Relaxed structures: R3m BaTiO3(11-20) on P213 ZrOS(110)

2 cells of BaTiO3(11-20) on 1 of ZrOS(110), with [1-102] along [001]; the film is strained by +1.0% and +0.7% in the plane and +0.0% along its normal. The learned potential PET-MAD placed the film on the substrate, for up to three pairs of terminations. DFT then relaxed up to 6 Å on each side of the interface, with the rest of the substrate held and the rest of the film rigid, and the same atoms of each slab alone.

The interface (14 Ba, 62 O, 20 S, 14 Ti and 20 Zr atoms), relaxed in r2SCAN+rVV10:
130
Lattice="5.708 0 0 0 8.0724 0 0 0 53.76" pbc="T T F"
S 5.125 6.307 6.899
S 0.274 2.587 7.392
O 2.346 5.165 7.67
Zr 4.727 0.52 7.918
O 3.213 1.991 8.21
Zr 3.85 4.045 8.23
Zr 1.07 5.971 8.942
O 0.639 8.054 8.94
Zr 1.822 1.511 9.645
O 5.167 4.804 9.607
S 3.314 7.425 9.696
S 2.386 4.021 10.339
S 5.21 2.026 10.946
O 2.308 1.268 11.661
Zr 4.704 4.633 11.653
S 0.479 6.715 11.656
Zr 3.876 0 12.229
O 3.394 6.054 12.421
O 0.54 4.036 12.911
Zr 1.022 2.018 13.103
O 5.168 0.764 13.675
S 3.327 3.367 13.675
Zr 1.832 5.482 13.675
S 2.381 0 14.344
S 5.235 6.054 15.024
Zr 4.686 0.572 15.693
S 0.473 2.687 15.693
O 2.314 5.291 15.693
Zr 3.876 4.036 16.265
O 3.394 2.018 16.457
O 0.54 0 16.948
Zr 1.022 6.054 17.139
Zr 1.832 1.446 17.711
O 5.168 4.8 17.711
S 3.327 7.404 17.711
S 2.381 4.036 18.38
S 5.235 2.018 19.061
O 2.314 1.254 19.729
Zr 4.686 4.609 19.729
S 0.473 6.723 19.729
Zr 3.876 0 20.302
O 3.394 6.054 20.493
O 0.54 4.036 20.984
Zr 1.021 2.02 21.15
O 5.16 0.764 21.733
S 3.327 3.369 21.736
Zr 1.839 5.484 21.783
S 2.368 0.003 22.442
S 5.246 6.084 23.092
Zr 4.682 0.527 23.747
S 0.515 2.644 23.698
O 2.311 5.313 23.802
Zr 3.946 4.064 24.303
O 3.501 1.996 24.535
O 0.41 0.011 25.155
Zr 1 6.029 25.311
Zr 1.777 1.5 25.61
O 5.267 4.694 25.679
S 3.239 7.494 25.984
S 2.486 3.926 26.34
O 0.842 1.855 27.434
O 0.716 6.314 27.468
Ba 4.874 4.288 28.234
Ba 4.817 0.185 28.582
Ti 1.795 6.36 28.93
O 2.076 0.087 29.014
Ti 1.785 2.306 28.991
O 1.781 4.12 29.028
O 3.446 2.203 30.041
O 3.51 6.091 30.006
O 0.478 2.087 30.224
O 0.535 6.261 30.241
O 4.7 0.08 31.537
Ti 4.637 2.316 31.535
Ti 4.634 6.314 31.51
O 4.784 4.13 31.583
Ba 1.855 4.259 31.637
Ba 1.851 0.201 31.652
O 3.339 2.175 32.919
O 3.334 6.19 32.908
O 0.488 2.161 33.016
O 0.488 6.211 33.025
O 1.883 0.112 34.395
Ba 4.686 0.199 34.392
Ti 1.762 2.267 34.392
O 1.883 4.148 34.395
Ba 4.686 4.235 34.392
Ti 1.762 6.303 34.392
O 0.505 2.179 35.792
O 3.359 2.178 35.826
O 0.505 6.216 35.792
O 3.359 6.214 35.826
O 4.737 0.112 37.221
Ba 1.832 0.199 37.218
Ti 4.616 2.267 37.218
O 4.737 4.148 37.221
Ba 1.832 4.235 37.218
Ti 4.616 6.303 37.218
O 3.359 2.179 38.618
O 3.359 6.216 38.618
O 0.505 2.178 38.652
O 0.505 6.214 38.652
O 1.883 0.112 40.047
Ba 4.686 0.199 40.044
Ti 1.762 2.267 40.044
O 1.883 4.148 40.047
Ba 4.686 4.235 40.044
Ti 1.762 6.303 40.044
O 0.505 2.179 41.444
O 0.505 6.216 41.444
O 3.359 2.178 41.478
O 3.359 6.214 41.478
Ba 1.854 0.205 42.831
Ba 1.854 4.241 42.831
O 4.747 0.115 42.89
Ti 4.614 2.29 42.894
O 4.747 4.151 42.89
Ti 4.614 6.326 42.894
O 0.516 2.179 44.183
O 0.516 6.215 44.183
O 3.455 2.167 44.354
O 3.455 6.203 44.354
Ti 1.635 2.249 45.599
Ti 1.635 6.285 45.599
O 2.002 0.131 45.676
O 2.002 4.167 45.676
Ba 4.713 0.197 45.815
Ba 4.713 4.233 45.815
O 0.432 2.176 46.848
O 0.432 6.212 46.848

The strained slab of R3m BaTiO3(11-20) alone (14 Ba, 42 O and 14 Ti atoms), relaxed in r2SCAN+rVV10:
70
Lattice="5.708 0 0 0 8.0724 0 0 0 33.6" pbc="T T F"
O 0.403 2.163 7.185
O 0.402 6.199 7.185
Ba 4.709 0.167 8.222
Ba 4.709 4.203 8.221
O 1.981 0.126 8.356
Ti 1.621 2.198 8.418
O 1.981 4.162 8.356
Ti 1.621 6.234 8.418
O 3.446 2.151 9.656
O 3.446 6.188 9.656
O 0.508 2.158 9.843
O 0.508 6.194 9.843
O 4.736 0.095 11.124
Ti 4.598 2.267 11.126
O 4.736 4.131 11.124
Ti 4.598 6.303 11.126
Ba 1.842 0.179 11.178
Ba 1.842 4.216 11.178
O 3.32 2.154 12.507
O 3.321 6.19 12.507
O 0.477 2.152 12.603
O 0.477 6.189 12.603
O 1.87 0.098 13.974
Ba 4.673 0.185 13.971
Ti 1.749 2.253 13.971
O 1.87 4.134 13.974
Ba 4.673 4.221 13.971
Ti 1.749 6.289 13.971
O 0.492 2.165 15.371
O 3.346 2.163 15.405
O 0.492 6.202 15.371
O 3.346 6.2 15.405
O 4.724 0.098 16.8
Ba 1.819 0.185 16.797
Ti 4.603 2.253 16.797
O 4.724 4.134 16.8
Ba 1.819 4.221 16.797
Ti 4.603 6.289 16.797
O 0.492 2.163 18.231
O 3.346 2.165 18.197
O 0.492 6.2 18.231
O 3.346 6.202 18.197
O 1.87 0.098 19.626
Ba 4.673 0.185 19.622
Ti 1.749 2.253 19.622
O 1.87 4.134 19.626
Ba 4.673 4.221 19.622
Ti 1.749 6.289 19.622
O 0.492 2.165 21.023
O 0.492 6.202 21.023
O 3.346 2.163 21.057
O 3.346 6.2 21.057
Ba 1.841 0.191 22.41
Ba 1.841 4.227 22.41
O 4.734 0.101 22.469
Ti 4.601 2.276 22.473
O 4.734 4.137 22.469
Ti 4.601 6.312 22.473
O 0.503 2.165 23.762
O 0.503 6.201 23.762
O 3.442 2.153 23.933
O 3.442 6.189 23.933
Ti 1.622 2.235 25.178
Ti 1.622 6.271 25.178
O 1.99 0.117 25.255
O 1.99 4.153 25.255
Ba 4.7 0.183 25.394
Ba 4.7 4.219 25.394
O 0.419 2.162 26.427
O 0.419 6.198 26.427
